Relaxed structures from a DFT study of the reaction CH3* → CH2* + H* (decomposition of an adsorbed fragment; the group's H moves to a surface Si atom that is two bonds from its site, and its C atom bonds to a surface Si atom that is bonded to its site) at the two atoms of one dimer (Si-CH3 and Si-H) on otherwise clean Si(001)-2×1

They can include metastable forms and reference structures, such as a clean host or a free molecule. Learned potentials proposed many of the starting structures, and made any amorphous part.

A slab (CH36Si112), relaxed in r2SCAN+rVV10 with the first 64 atoms held:
149
Lattice="15.3748 0 0 0 15.3748 0 0 0 25" pbc="T T F"
H 1.922 0.789 6
H 5.766 0.789 6
H 9.609 0.789 6
H 13.453 0.789 6
H 1.922 3.055 6
H 5.766 3.055 6
H 9.609 3.055 6
H 13.453 3.055 6
H 1.922 4.633 6
H 5.766 4.633 6
H 9.609 4.633 6
H 13.453 4.633 6
H 1.922 6.899 6
H 5.766 6.899 6
H 9.609 6.899 6
H 13.453 6.899 6
H 1.922 8.476 6
H 5.766 8.476 6
H 9.609 8.476 6
H 13.453 8.476 6
H 1.922 10.742 6
H 5.766 10.742 6
H 9.609 10.742 6
H 13.453 10.742 6
H 1.922 12.32 6
H 5.766 12.32 6
H 9.609 12.32 6
H 13.453 12.32 6
H 1.922 14.586 6
H 5.766 14.586 6
H 9.609 14.586 6
H 13.453 14.586 6
Si 1.922 1.922 6.968
Si 5.766 1.922 6.968
Si 9.609 1.922 6.968
Si 13.453 1.922 6.968
Si 1.922 5.766 6.968
Si 5.766 5.766 6.968
Si 9.609 5.766 6.968
Si 13.453 5.766 6.968
Si 1.922 9.609 6.968
Si 5.766 9.609 6.968
Si 9.609 9.609 6.968
Si 13.453 9.609 6.968
Si 1.922 13.453 6.968
Si 5.766 13.453 6.968
Si 9.609 13.453 6.968
Si 13.453 13.453 6.968
Si 0 1.922 8.327
Si 3.844 1.922 8.327
Si 7.687 1.922 8.327
Si 11.531 1.922 8.327
Si 0 5.766 8.327
Si 3.844 5.766 8.327
Si 7.687 5.766 8.327
Si 11.531 5.766 8.327
Si 0 9.609 8.327
Si 3.844 9.609 8.327
Si 7.687 9.609 8.327
Si 11.531 9.609 8.327
Si 0 13.453 8.327
Si 3.844 13.453 8.327
Si 7.687 13.453 8.327
Si 11.531 13.453 8.327
Si 3.909 0.002 9.681
Si 7.681 0.002 9.69
Si 11.588 -0.001 9.693
Si 3.86 3.84 9.679
Si 7.639 3.849 9.691
Si 15.321 3.838 9.671
Si 11.544 3.85 9.693
Si 3.895 7.686 9.672
Si 7.66 7.686 9.673
Si 11.584 7.688 9.686
Si 15.351 7.688 9.68
Si 3.857 11.535 9.68
Si 7.648 11.525 9.692
Si 11.551 11.524 9.693
Si 15.317 11.535 9.673
Si 15.352 15.373 9.692
Si 1.894 3.838 10.937
Si 1.945 7.689 10.934
Si 9.614 7.704 10.939
Si 1.891 11.536 10.939
Si 1.954 15.372 10.938
Si 9.584 3.868 10.984
Si 9.594 11.512 10.983
Si 9.639 15.367 10.971
Si 5.798 0.003 11.137
Si 5.737 3.827 11.127
Si 13.441 3.823 11.119
Si 5.782 7.686 11.117
Si 13.476 7.699 11.138
Si 5.739 11.549 11.118
Si 13.444 11.547 11.128
Si 13.475 15.358 11.157
Si 1.929 1.919 12.265
Si 9.615 1.931 12.294
Si 1.923 5.765 12.253
Si 9.613 5.827 12.302
Si 1.922 9.609 12.259
Si 9.664 9.568 12.316
Si 9.664 13.438 12.295
Si 1.925 13.454 12.273
Si 13.464 1.916 12.548
Si 13.496 5.745 12.498
Si 5.737 5.753 12.509
Si 5.737 9.622 12.496
Si 13.461 9.633 12.527
Si 5.771 13.46 12.543
Si 5.773 1.919 12.557
Si 13.426 13.442 12.578
Si 7.75 9.721 13.743
Si 3.743 1.811 13.804
Si 11.449 1.796 13.822
Si 0.116 2.021 13.8
Si 7.799 2.022 13.824
Si 7.74 5.635 13.785
Si 0.119 5.651 13.795
Si 11.491 5.801 13.751
Si 3.731 5.87 13.788
Si 3.737 9.509 13.784
Si 0.107 9.724 13.792
Si 11.469 9.709 13.808
Si 0.1 13.34 13.8
Si 7.811 13.395 13.775
Si 3.748 13.565 13.801
Si 11.406 13.383 13.851
Si 2.855 3.839 14.532
Si 10.549 3.81 14.533
Si 0.993 7.693 14.52
Si 2.862 11.538 14.531
Si 0.997 15.363 14.535
Si 8.724 0.012 14.553
Si 8.228 7.689 14.7
Si 8.577 11.537 15.032
Si 11.321 7.735 15.086
Si 8.33 3.853 15.247
Si 3.223 7.69 15.244
Si 10.935 15.313 15.191
Si 3.222 -0.001 15.265
Si 0.632 3.838 15.259
Si 0.64 11.53 15.257
Si 10.98 11.519 15.269
C 9.602 7.699 15.938
H 12.362 7.684 16.158
H 7.853 11.516 16.339
H 9.558 6.804 16.569
H 9.554 8.595 16.568

A slab (CH36Si112), relaxed in r2SCAN+rVV10 with the first 64 atoms held:
149
Lattice="15.3748 0 0 0 15.3748 0 0 0 25" pbc="T T F"
H 1.922 0.789 6
H 5.766 0.789 6
H 9.609 0.789 6
H 13.453 0.789 6
H 1.922 3.055 6
H 5.766 3.055 6
H 9.609 3.055 6
H 13.453 3.055 6
H 1.922 4.633 6
H 5.766 4.633 6
H 9.609 4.633 6
H 13.453 4.633 6
H 1.922 6.899 6
H 5.766 6.899 6
H 9.609 6.899 6
H 13.453 6.899 6
H 1.922 8.476 6
H 5.766 8.476 6
H 9.609 8.476 6
H 13.453 8.476 6
H 1.922 10.742 6
H 5.766 10.742 6
H 9.609 10.742 6
H 13.453 10.742 6
H 1.922 12.32 6
H 5.766 12.32 6
H 9.609 12.32 6
H 13.453 12.32 6
H 1.922 14.586 6
H 5.766 14.586 6
H 9.609 14.586 6
H 13.453 14.586 6
Si 1.922 1.922 6.968
Si 5.766 1.922 6.968
Si 9.609 1.922 6.968
Si 13.453 1.922 6.968
Si 1.922 5.766 6.968
Si 5.766 5.766 6.968
Si 9.609 5.766 6.968
Si 13.453 5.766 6.968
Si 1.922 9.609 6.968
Si 5.766 9.609 6.968
Si 9.609 9.609 6.968
Si 13.453 9.609 6.968
Si 1.922 13.453 6.968
Si 5.766 13.453 6.968
Si 9.609 13.453 6.968
Si 13.453 13.453 6.968
Si 0 1.922 8.327
Si 3.844 1.922 8.327
Si 7.687 1.922 8.327
Si 11.531 1.922 8.327
Si 0 5.766 8.327
Si 3.844 5.766 8.327
Si 7.687 5.766 8.327
Si 11.531 5.766 8.327
Si 0 9.609 8.327
Si 3.844 9.609 8.327
Si 7.687 9.609 8.327
Si 11.531 9.609 8.327
Si 0 13.453 8.327
Si 3.844 13.453 8.327
Si 7.687 13.453 8.327
Si 11.531 13.453 8.327
Si 3.909 0.004 9.694
Si 7.668 0.005 9.7
Si 11.552 0.013 9.716
Si 15.338 0.002 9.694
Si 3.854 3.833 9.669
Si 7.635 3.841 9.671
Si 11.583 3.823 9.657
Si 15.326 3.838 9.674
Si 3.896 7.7 9.662
Si 7.67 7.693 9.671
Si 11.62 7.706 9.655
Si 15.368 7.692 9.679
Si 3.871 11.525 9.702
Si 7.631 11.524 9.703
Si 11.515 11.519 9.713
Si 15.303 11.531 9.684
Si 1.943 -0.001 10.938
Si 1.899 3.84 10.939
Si 9.62 3.787 10.882
Si 1.958 7.692 10.938
Si 9.664 7.739 10.88
Si 1.886 11.532 10.939
Si 9.595 0.037 11.025
Si 9.554 11.487 11.026
Si 5.73 3.814 11.104
Si 13.45 3.825 11.124
Si 5.771 7.726 11.1
Si 13.494 7.696 11.124
Si 13.411 11.533 11.147
Si 5.8 0.01 11.17
Si 13.453 0.009 11.163
Si 5.754 11.513 11.179
Si 9.782 5.763 12.032
Si 1.913 1.919 12.267
Si 1.954 5.766 12.259
Si 1.915 9.611 12.268
Si 9.575 13.45 12.307
Si 1.909 13.454 12.267
Si 9.565 1.986 12.377
Si 5.716 5.772 12.409
Si 9.534 9.536 12.373
Si 13.522 5.76 12.494
Si 5.779 1.946 12.592
Si 13.422 1.934 12.581
Si 5.791 9.581 12.611
Si 13.45 9.605 12.55
Si 5.762 13.452 12.571
Si 13.429 13.452 12.566
Si 7.877 5.788 13.274
Si 11.481 5.755 13.658
Si 3.73 1.812 13.798
Si 0.098 2.037 13.804
Si 0.139 5.659 13.785
Si 3.77 5.875 13.797
Si 3.731 9.501 13.801
Si 11.422 9.529 13.813
Si 0.101 9.718 13.809
Si 0.093 13.35 13.804
Si 7.775 13.36 13.849
Si 11.395 13.548 13.827
Si 3.723 13.56 13.804
Si 11.381 1.917 13.858
Si 7.744 2.144 13.984
Si 7.773 9.488 13.998
Si 0.98 0.006 14.538
Si 2.868 3.847 14.528
Si 1.002 7.691 14.533
Si 2.841 11.529 14.538
Si 8.642 0.048 14.602
Si 10.498 11.523 14.581
Si 10.832 3.931 14.968
Si 8.458 4.319 14.962
Si 8.414 7.281 14.961
Si 10.797 7.572 14.964
Si 10.861 0.028 15.209
Si 8.297 11.482 15.233
Si 3.205 0.002 15.263
Si 0.646 3.853 15.256
Si 3.227 7.686 15.26
Si 0.618 11.535 15.264
C 7.955 5.784 16.202
H 6.866 5.778 16.332
H 11.352 7.507 16.349
H 11.36 4.048 16.361
H 8.417 5.79 17.192

A slab (CH36Si112), relaxed in r2SCAN+rVV10 with the first 64 atoms held:
149
Lattice="15.3748 0 0 0 15.3748 0 0 0 25" pbc="T T F"
H 1.922 0.789 6
H 5.766 0.789 6
H 9.609 0.789 6
H 13.453 0.789 6
H 1.922 3.055 6
H 5.766 3.055 6
H 9.609 3.055 6
H 13.453 3.055 6
H 1.922 4.633 6
H 5.766 4.633 6
H 9.609 4.633 6
H 13.453 4.633 6
H 1.922 6.899 6
H 5.766 6.899 6
H 9.609 6.899 6
H 13.453 6.899 6
H 1.922 8.476 6
H 5.766 8.476 6
H 9.609 8.476 6
H 13.453 8.476 6
H 1.922 10.742 6
H 5.766 10.742 6
H 9.609 10.742 6
H 13.453 10.742 6
H 1.922 12.32 6
H 5.766 12.32 6
H 9.609 12.32 6
H 13.453 12.32 6
H 1.922 14.586 6
H 5.766 14.586 6
H 9.609 14.586 6
H 13.453 14.586 6
Si 1.922 1.922 6.968
Si 5.766 1.922 6.968
Si 9.609 1.922 6.968
Si 13.453 1.922 6.968
Si 1.922 5.766 6.968
Si 5.766 5.766 6.968
Si 9.609 5.766 6.968
Si 13.453 5.766 6.968
Si 1.922 9.609 6.968
Si 5.766 9.609 6.968
Si 9.609 9.609 6.968
Si 13.453 9.609 6.968
Si 1.922 13.453 6.968
Si 5.766 13.453 6.968
Si 9.609 13.453 6.968
Si 13.453 13.453 6.968
Si 0 1.922 8.327
Si 3.844 1.922 8.327
Si 7.687 1.922 8.327
Si 11.531 1.922 8.327
Si 0 5.766 8.327
Si 3.844 5.766 8.327
Si 7.687 5.766 8.327
Si 11.531 5.766 8.327
Si 0 9.609 8.327
Si 3.844 9.609 8.327
Si 7.687 9.609 8.327
Si 11.531 9.609 8.327
Si 0 13.453 8.327
Si 3.844 13.453 8.327
Si 7.687 13.453 8.327
Si 11.531 13.453 8.327
Si 3.871 3.85 9.703
Si 15.304 3.844 9.685
Si 7.63 3.851 9.703
Si 11.514 3.856 9.713
Si 3.896 7.675 9.662
Si 7.669 7.682 9.672
Si 11.62 7.669 9.656
Si 15.368 7.683 9.68
Si 3.855 11.542 9.67
Si 7.634 11.534 9.671
Si 15.326 11.537 9.674
Si 11.584 11.552 9.656
Si 3.909 15.37 9.695
Si 7.667 15.37 9.701
Si 11.551 15.362 9.717
Si 15.338 15.373 9.695
Si 1.942 0.001 10.939
Si 1.886 3.842 10.94
Si 9.663 7.636 10.88
Si 1.958 7.683 10.939
Si 1.899 11.535 10.94
Si 9.619 11.587 10.881
Si 9.553 3.888 11.025
Si 9.595 15.338 11.025
Si 13.412 3.842 11.146
Si 5.77 7.649 11.101
Si 13.494 7.679 11.125
Si 13.45 11.549 11.124
Si 5.73 11.561 11.104
Si 5.754 3.861 11.18
Si 5.799 15.364 11.171
Si 13.453 15.366 11.163
Si 9.782 9.612 12.032
Si 1.907 1.921 12.269
Si 9.575 1.926 12.307
Si 1.914 5.764 12.269
Si 1.953 9.609 12.26
Si 1.911 13.455 12.268
Si 9.533 5.839 12.373
Si 5.716 9.602 12.41
Si 9.565 13.389 12.376
Si 13.521 9.615 12.494
Si 5.761 1.923 12.572
Si 13.43 1.923 12.564
Si 5.79 5.794 12.612
Si 13.451 5.77 12.551
Si 5.778 13.429 12.594
Si 13.422 13.441 12.581
Si 7.877 9.586 13.274
Si 11.48 9.62 13.658
Si 3.723 1.816 13.805
Si 11.397 1.83 13.826
Si 0.091 2.023 13.807
Si 7.775 2.015 13.849
Si 0.101 5.656 13.81
Si 11.422 5.846 13.813
Si 3.73 5.876 13.803
Si 3.77 9.502 13.797
Si 0.139 9.714 13.786
Si 0.096 13.337 13.806
Si 3.728 13.565 13.799
Si 11.381 13.455 13.856
Si 7.772 5.886 13.998
Si 7.744 13.232 13.983
Si 2.84 3.847 14.537
Si 1.001 7.683 14.534
Si 2.865 11.529 14.526
Si 0.978 15.368 14.541
Si 10.497 3.853 14.583
Si 8.646 15.327 14.599
Si 10.796 7.803 14.964
Si 8.413 8.093 14.961
Si 8.457 11.056 14.962
Si 10.831 11.444 14.969
Si 8.295 3.893 15.235
Si 10.865 15.347 15.204
Si 3.203 0 15.265
Si 0.617 3.838 15.264
Si 3.226 7.691 15.26
Si 0.644 11.52 15.257
C 7.951 9.59 16.2
H 11.353 7.868 16.348
H 6.861 9.597 16.323
H 11.359 11.328 16.362
H 8.407 9.584 17.193

A slab (CH38Si112), relaxed in r2SCAN+rVV10 with the first 64 atoms held:
151
Lattice="15.3748 0 0 0 15.3748 0 0 0 25" pbc="T T F"
H 1.922 0.789 6
H 5.766 0.789 6
H 9.609 0.789 6
H 13.453 0.789 6
H 1.922 3.055 6
H 5.766 3.055 6
H 9.609 3.055 6
H 13.453 3.055 6
H 1.922 4.633 6
H 5.766 4.633 6
H 9.609 4.633 6
H 13.453 4.633 6
H 1.922 6.899 6
H 5.766 6.899 6
H 9.609 6.899 6
H 13.453 6.899 6
H 1.922 8.476 6
H 5.766 8.476 6
H 9.609 8.476 6
H 13.453 8.476 6
H 1.922 10.742 6
H 5.766 10.742 6
H 9.609 10.742 6
H 13.453 10.742 6
H 1.922 12.32 6
H 5.766 12.32 6
H 9.609 12.32 6
H 13.453 12.32 6
H 1.922 14.586 6
H 5.766 14.586 6
H 9.609 14.586 6
H 13.453 14.586 6
Si 1.922 1.922 6.968
Si 5.766 1.922 6.968
Si 9.609 1.922 6.968
Si 13.453 1.922 6.968
Si 1.922 5.766 6.968
Si 5.766 5.766 6.968
Si 9.609 5.766 6.968
Si 13.453 5.766 6.968
Si 1.922 9.609 6.968
Si 5.766 9.609 6.968
Si 9.609 9.609 6.968
Si 13.453 9.609 6.968
Si 1.922 13.453 6.968
Si 5.766 13.453 6.968
Si 9.609 13.453 6.968
Si 13.453 13.453 6.968
Si 0 1.922 8.327
Si 3.844 1.922 8.327
Si 7.687 1.922 8.327
Si 11.531 1.922 8.327
Si 0 5.766 8.327
Si 3.844 5.766 8.327
Si 7.687 5.766 8.327
Si 11.531 5.766 8.327
Si 0 9.609 8.327
Si 3.844 9.609 8.327
Si 7.687 9.609 8.327
Si 11.531 9.609 8.327
Si 0 13.453 8.327
Si 3.844 13.453 8.327
Si 7.687 13.453 8.327
Si 11.531 13.453 8.327
Si 3.902 -0.001 9.679
Si 7.658 0 9.683
Si 11.572 0.002 9.689
Si 15.353 0 9.687
Si 3.869 3.84 9.684
Si 7.648 3.846 9.695
Si 11.553 3.848 9.682
Si 15.326 3.842 9.673
Si 3.898 7.689 9.675
Si 7.66 7.687 9.681
Si 11.582 7.685 9.684
Si 15.353 7.687 9.687
Si 3.872 11.534 9.685
Si 7.645 11.529 9.697
Si 11.542 11.526 9.688
Si 15.325 11.533 9.671
Si 1.949 -0.001 10.941
Si 1.899 3.843 10.938
Si 1.948 7.689 10.94
Si 9.623 7.674 10.941
Si 1.899 11.532 10.935
Si 9.613 0.01 10.955
Si 9.608 3.876 10.971
Si 9.598 11.5 10.986
Si 13.465 0.004 11.136
Si 5.747 3.831 11.138
Si 13.442 3.841 11.116
Si 5.776 7.691 11.128
Si 13.471 7.684 11.14
Si 5.747 11.543 11.147
Si 13.438 11.535 11.111
Si 5.779 15.37 11.141
Si 1.921 1.922 12.267
Si 9.574 1.941 12.269
Si 1.92 5.765 12.264
Si 9.602 5.799 12.306
Si 1.921 9.613 12.264
Si 9.577 9.555 12.306
Si 1.921 13.45 12.266
Si 9.549 13.453 12.275
Si 13.461 1.928 12.535
Si 13.46 5.747 12.531
Si 5.748 5.761 12.519
Si 5.758 9.616 12.534
Si 13.47 9.628 12.522
Si 13.473 13.447 12.527
Si 5.771 1.91 12.553
Si 5.778 13.461 12.569
Si 3.739 1.811 13.8
Si 7.801 1.87 13.806
Si 0.106 2.033 13.8
Si 11.422 1.974 13.768
Si 0.104 5.652 13.794
Si 7.76 5.772 13.768
Si 11.436 5.763 13.775
Si 3.737 5.873 13.794
Si 3.737 9.507 13.795
Si 7.767 9.629 13.803
Si 11.45 9.56 13.769
Si 0.107 9.725 13.797
Si 0.11 13.336 13.804
Si 7.805 13.471 13.841
Si 11.44 13.457 13.771
Si 3.737 13.561 13.8
Si 0.981 -0.001 14.532
Si 10.413 0.022 14.539
Si 2.859 3.843 14.532
Si 0.979 7.687 14.522
Si 2.849 11.533 14.535
Si 10.432 11.512 14.541
Si 8.356 3.838 14.98
Si 10.763 3.862 15.003
Si 7.943 7.688 15.116
Si 11.22 7.665 15.14
Si 3.202 7.69 15.247
Si 8.233 11.532 15.152
Si 8.22 15.373 15.219
Si 3.201 -0.001 15.255
Si 0.633 3.845 15.258
Si 0.623 11.528 15.276
H 6.826 7.671 16.108
C 9.579 7.682 16.073
H 12.345 7.681 16.123
H 11.305 3.839 16.393
H 7.846 3.858 16.384
H 9.574 6.81 16.74
H 9.578 8.567 16.721

A slab (CH36Si112), relaxed in r2SCAN+rVV10 with the first 64 atoms held:
149
Lattice="15.3748 0 0 0 15.3748 0 0 0 25" pbc="T T F"
H 1.922 0.789 6
H 5.766 0.789 6
H 9.609 0.789 6
H 13.453 0.789 6
H 1.922 3.055 6
H 5.766 3.055 6
H 9.609 3.055 6
H 13.453 3.055 6
H 1.922 4.633 6
H 5.766 4.633 6
H 9.609 4.633 6
H 13.453 4.633 6
H 1.922 6.899 6
H 5.766 6.899 6
H 9.609 6.899 6
H 13.453 6.899 6
H 1.922 8.476 6
H 5.766 8.476 6
H 9.609 8.476 6
H 13.453 8.476 6
H 1.922 10.742 6
H 5.766 10.742 6
H 9.609 10.742 6
H 13.453 10.742 6
H 1.922 12.32 6
H 5.766 12.32 6
H 9.609 12.32 6
H 13.453 12.32 6
H 1.922 14.586 6
H 5.766 14.586 6
H 9.609 14.586 6
H 13.453 14.586 6
Si 1.922 1.922 6.968
Si 5.766 1.922 6.968
Si 9.609 1.922 6.968
Si 13.453 1.922 6.968
Si 1.922 5.766 6.968
Si 5.766 5.766 6.968
Si 9.609 5.766 6.968
Si 13.453 5.766 6.968
Si 1.922 9.609 6.968
Si 5.766 9.609 6.968
Si 9.609 9.609 6.968
Si 13.453 9.609 6.968
Si 1.922 13.453 6.968
Si 5.766 13.453 6.968
Si 9.609 13.453 6.968
Si 13.453 13.453 6.968
Si 0 1.922 8.327
Si 3.844 1.922 8.327
Si 7.687 1.922 8.327
Si 11.531 1.922 8.327
Si 0 5.766 8.327
Si 3.844 5.766 8.327
Si 7.687 5.766 8.327
Si 11.531 5.766 8.327
Si 0 9.609 8.327
Si 3.844 9.609 8.327
Si 7.687 9.609 8.327
Si 11.531 9.609 8.327
Si 0 13.453 8.327
Si 3.844 13.453 8.327
Si 7.687 13.453 8.327
Si 11.531 13.453 8.327
Si 7.657 0.001 9.683
Si 11.571 0.003 9.689
Si 15.354 0 9.687
Si 3.872 3.84 9.683
Si 7.654 3.845 9.698
Si 11.556 3.847 9.681
Si 15.328 3.842 9.672
Si 3.897 7.689 9.675
Si 7.658 7.687 9.681
Si 11.577 7.685 9.688
Si 15.352 7.688 9.686
Si 3.872 11.534 9.686
Si 7.644 11.529 9.696
Si 11.545 11.527 9.685
Si 15.326 11.533 9.671
Si 3.901 15.373 9.679
Si 1.949 -0.001 10.942
Si 1.902 3.843 10.936
Si 1.947 7.688 10.94
Si 9.616 7.674 10.948
Si 1.899 11.531 10.936
Si 9.613 0.008 10.956
Si 9.617 3.868 10.975
Si 9.598 11.501 10.979
Si 13.465 0.003 11.136
Si 5.75 3.831 11.139
Si 13.444 3.842 11.114
Si 5.775 7.693 11.129
Si 13.469 7.687 11.138
Si 5.747 11.543 11.146
Si 13.439 11.535 11.111
Si 5.778 15.37 11.14
Si 1.922 1.923 12.266
Si 9.572 1.936 12.281
Si 1.92 5.763 12.263
Si 9.599 5.79 12.311
Si 1.92 9.612 12.266
Si 9.572 9.561 12.305
Si 9.548 13.448 12.269
Si 1.922 13.45 12.266
Si 13.469 1.929 12.533
Si 13.467 5.75 12.526
Si 5.743 5.762 12.518
Si 5.756 9.617 12.535
Si 13.468 9.63 12.523
Si 13.473 13.448 12.527
Si 5.767 1.91 12.552
Si 5.779 13.46 12.569
Si 3.737 1.813 13.801
Si 7.792 1.865 13.809
Si 0.109 2.036 13.801
Si 11.439 1.974 13.778
Si 0.106 5.653 13.795
Si 7.749 5.765 13.772
Si 11.447 5.781 13.772
Si 3.734 5.874 13.796
Si 3.736 9.506 13.797
Si 11.445 9.57 13.766
Si 0.105 9.724 13.799
Si 7.761 9.651 13.809
Si 0.11 13.339 13.802
Si 7.807 13.467 13.838
Si 11.438 13.462 13.765
Si 3.738 13.561 13.801
Si 0.981 0.001 14.532
Si 10.417 0.028 14.539
Si 2.854 3.844 14.534
Si 0.982 7.688 14.526
Si 2.852 11.533 14.537
Si 10.425 11.522 14.538
Si 10.741 3.872 14.937
Si 8.343 3.834 14.983
Si 7.977 7.694 15.059
Si 11.229 7.68 15.144
Si 8.229 11.541 15.175
Si 8.221 15.369 15.216
Si 3.2 -0.001 15.255
Si 0.626 3.847 15.265
Si 3.207 7.69 15.252
Si 0.625 11.529 15.27
C 9.579 7.684 16.075
H 12.36 7.698 16.122
H 7.849 3.853 16.391
H 9.574 6.805 16.731
H 9.572 8.568 16.724
